Relaxed structures: HfIr6Si4

One point defect at a time was put into HfIr6Si4: Ir vacancy (11-fold site); Ir vacancy (12-fold site); Hf-on-Ir antisite (12-fold site). The perfect cell has 33 atoms. Its lattice was held, and the atoms relaxed.

A neutral Ir vacancy (11-fold site) in HfIr6Si4 (P-6m2), 33-atom cell, relaxed in r2SCAN:
32
Lattice="-3.4811 -6.0294 3.7623 6.9622 0 3.7623 -3.4811 6.0294 3.7623" pbc="T T T"
Ir -3.43 0.369 3.749
Ir 3.449 0.415 3.746
Ir 1.252 -3.106 3.77
Si -3.277 -2.127 3.762
Si 3.456 -2.026 3.768
Hf 0.026 -0.071 3.777
Ir -2.116 2.835 3.779
Si -1.467 -4.846 5.612
Si 1.385 -4.832 5.609
Ir -3.466 -3.684 5.649
Ir 3.457 -3.713 5.647
Si -0.006 -2.317 5.609
Ir -4.908 -1.196 5.596
Ir 4.939 -1.185 5.638
Ir -2.018 -1.138 5.64
Si 2.047 1.18 5.633
Si 4.935 1.17 5.644
Ir -0.005 2.325 5.634
Ir -1.439 4.851 5.644
Ir 2.063 -1.181 5.691
Si -4.959 1.163 5.678
Si -2.085 1.217 5.678
Si -3.499 3.693 5.675
Si 3.482 3.667 5.654
Ir 1.465 4.872 5.653
Ir -1.347 -3.16 7.461
Ir 1.446 -3.244 7.538
Si -3.48 -1.98 7.519
Hf -6.887 0.013 7.51
Hf 0.049 -0.028 7.525
Ir -3.647 0.469 7.517
Ir 2.063 2.747 7.589

A neutral Ir vacancy (11-fold site) in HfIr6Si4 (P-6m2), 33-atom cell, relaxed in PBEsol:
32
Lattice="-3.47 -6.0102 3.7576 6.94 0 3.7576 -3.47 6.0102 3.7576" pbc="T T T"
Ir -3.423 0.364 3.748
Ir 3.441 0.413 3.74
Ir 1.258 -3.103 3.764
Si -3.245 -2.133 3.758
Si 3.445 -2.018 3.763
Hf 0.033 -0.043 3.77
Ir -2.107 2.824 3.775
Si -1.462 -4.822 5.594
Si 1.38 -4.817 5.602
Ir -3.461 -3.667 5.645
Ir 3.444 -3.694 5.636
Si -0.01 -2.313 5.593
Ir -4.889 -1.192 5.59
Ir 4.915 -1.179 5.628
Ir -2.019 -1.136 5.637
Si 2.046 1.178 5.629
Si 4.91 1.172 5.636
Ir -0.003 2.325 5.629
Si 3.473 3.649 5.644
Ir -1.437 4.836 5.636
Ir 1.455 4.85 5.644
Ir 2.058 -1.18 5.683
Si -4.942 1.165 5.68
Si -2.079 1.213 5.671
Si -3.495 3.677 5.679
Ir -1.345 -3.156 7.453
Ir 1.443 -3.227 7.525
Si -3.47 -1.974 7.51
Hf -6.886 -0.007 7.503
Hf 0.049 -0.028 7.515
Ir -3.623 0.462 7.509
Ir 2.06 2.743 7.578

A neutral Ir vacancy (12-fold site) in HfIr6Si4 (P-6m2), 33-atom cell, relaxed in r2SCAN:
32
Lattice="-3.4811 -6.0294 3.7623 6.9622 0 3.7623 -3.4811 6.0294 3.7623" pbc="T T T"
Hf -0.029 -0.041 0.082
Ir -2.106 2.86 3.748
Ir -1.386 -3.183 3.766
Si -3.526 -1.986 3.838
Hf -0.013 0.008 3.762
Ir 3.504 0.375 3.763
Ir 2.064 2.792 3.759
Si 1.454 -4.859 5.644
Si -1.42 -4.836 5.645
Ir -3.467 -3.673 5.629
Si -0.003 -2.382 5.642
Si -2.051 1.15 5.633
Si 2.067 1.2 5.636
Ir -0.013 2.336 5.617
Si 3.568 3.693 5.637
Ir -1.47 4.87 5.625
Ir 1.513 4.857 5.61
Ir 3.512 -3.739 5.677
Ir -2.034 -1.191 5.658
Ir 2.01 -1.162 5.662
Ir 4.933 -1.157 5.67
Si -4.895 1.093 5.65
Si 4.941 1.201 5.654
Si -3.487 3.639 5.651
Si -3.525 -1.983 7.449
Hf 0.022 0.045 7.442
Ir 1.37 -3.17 7.535
Ir -3.532 0.399 7.514
Ir 3.432 0.393 7.539
Ir -2.054 2.807 7.524
Ir 2.072 2.823 7.525
Si 0.01 4.014 7.525

A neutral Ir vacancy (12-fold site) in HfIr6Si4 (P-6m2), 33-atom cell, relaxed in PBEsol:
32
Lattice="-3.47 -6.0102 3.7576 6.94 0 3.7576 -3.47 6.0102 3.7576" pbc="T T T"
Hf -0.025 -0.035 0.073
Ir -1.387 -3.182 3.759
Si -3.519 -1.978 3.835
Hf -0.016 0.009 3.758
Ir 3.487 0.374 3.759
Ir -2.096 2.843 3.75
Ir 2.062 2.793 3.756
Si -1.414 -4.819 5.64
Si 1.45 -4.844 5.636
Ir -3.457 -3.656 5.628
Si -0.004 -2.376 5.633
Ir -2.032 -1.188 5.645
Si -4.901 1.037 5.642
Si -2.049 1.152 5.628
Si 2.065 1.205 5.629
Si 4.917 1.199 5.645
Ir -0.012 2.34 5.61
Si -3.481 3.62 5.643
Si 3.592 3.726 5.631
Ir 1.499 4.834 5.607
Ir -1.464 4.851 5.621
Ir 3.503 -3.715 5.666
Ir 2.007 -1.158 5.652
Ir 4.907 -1.16 5.663
Si -3.516 -1.974 7.438
Hf 0.017 0.039 7.442
Ir 1.371 -3.17 7.52
Ir -3.509 0.398 7.511
Ir 3.43 0.394 7.523
Ir -2.051 2.803 7.514
Ir 2.07 2.812 7.515
Si 0.012 4 7.515

A neutral Hf-on-Ir antisite (12-fold site) in HfIr6Si4 (P-6m2), 33-atom cell, relaxed in r2SCAN:
33
Lattice="-3.4811 -6.0294 3.7623 6.9622 0 3.7623 -3.4811 6.0294 3.7623" pbc="T T T"
Si -3.368 -2.052 3.644
Ir -2.073 2.863 3.707
Ir -1.351 -3.215 3.757
Si 3.445 -1.989 3.762
Hf -0.006 0.003 3.762
Ir -3.516 0.364 3.818
Ir 3.511 0.401 3.769
Ir 2.109 2.777 3.767
Si 0.093 3.942 3.88
Si -1.397 -4.863 5.642
Si 1.413 -4.835 5.644
Ir -3.437 -3.71 5.641
Ir 3.439 -3.658 5.629
Si 0.032 -2.388 5.645
Hf -4.79 -1.254 5.644
Ir -1.987 -1.198 5.646
Ir 4.971 -1.124 5.628
Si -2.056 1.142 5.628
Si -4.947 1.305 5.631
Si -3.477 3.683 5.621
Ir -1.489 4.876 5.623
Ir 1.995 -1.148 5.664
Si 2.034 1.17 5.666
Si 4.945 1.209 5.659
Ir -0.022 2.287 5.659
Si 3.359 3.631 5.656
Ir 1.407 4.88 5.658
Hf -0.13 0.013 7.497
Ir -3.517 0.352 7.492
Ir -2.073 2.788 7.518
Ir 2.056 2.832 7.525
Hf 3.405 -5.923 7.553
Ir 1.418 -3.16 7.557

A neutral Hf-on-Ir antisite (12-fold site) in HfIr6Si4 (P-6m2), 33-atom cell, relaxed in PBEsol:
33
Lattice="-3.47 -6.0102 3.7576 6.94 0 3.7576 -3.47 6.0102 3.7576" pbc="T T T"
Si -3.364 -2.045 3.652
Ir -2.065 2.845 3.706
Ir -1.348 -3.204 3.761
Si 3.437 -1.984 3.758
Hf -0.002 0.001 3.758
Ir -3.497 0.365 3.809
Ir 3.492 0.396 3.766
Ir 2.101 2.77 3.754
Si 0.089 3.936 3.863
Si -1.395 -4.846 5.632
Si 1.405 -4.818 5.636
Ir -3.431 -3.69 5.634
Ir 3.43 -3.646 5.622
Si 0.029 -2.379 5.641
Hf -4.789 -1.242 5.636
Ir -1.989 -1.194 5.639
Ir 4.946 -1.13 5.622
Si -2.047 1.145 5.621
Si -4.922 1.301 5.629
Si 3.352 3.612 5.644
Si -3.465 3.668 5.615
Ir -1.478 4.857 5.61
Ir 1.995 -1.149 5.663
Si 2.03 1.167 5.657
Si 4.924 1.2 5.652
Ir -0.018 2.292 5.651
Ir 1.402 4.863 5.651
Hf 3.391 -5.916 7.543
Ir 1.415 -3.163 7.548
Hf -0.121 0.021 7.488
Ir -3.493 0.357 7.483
Ir -2.067 2.788 7.507
Ir 2.053 2.821 7.515
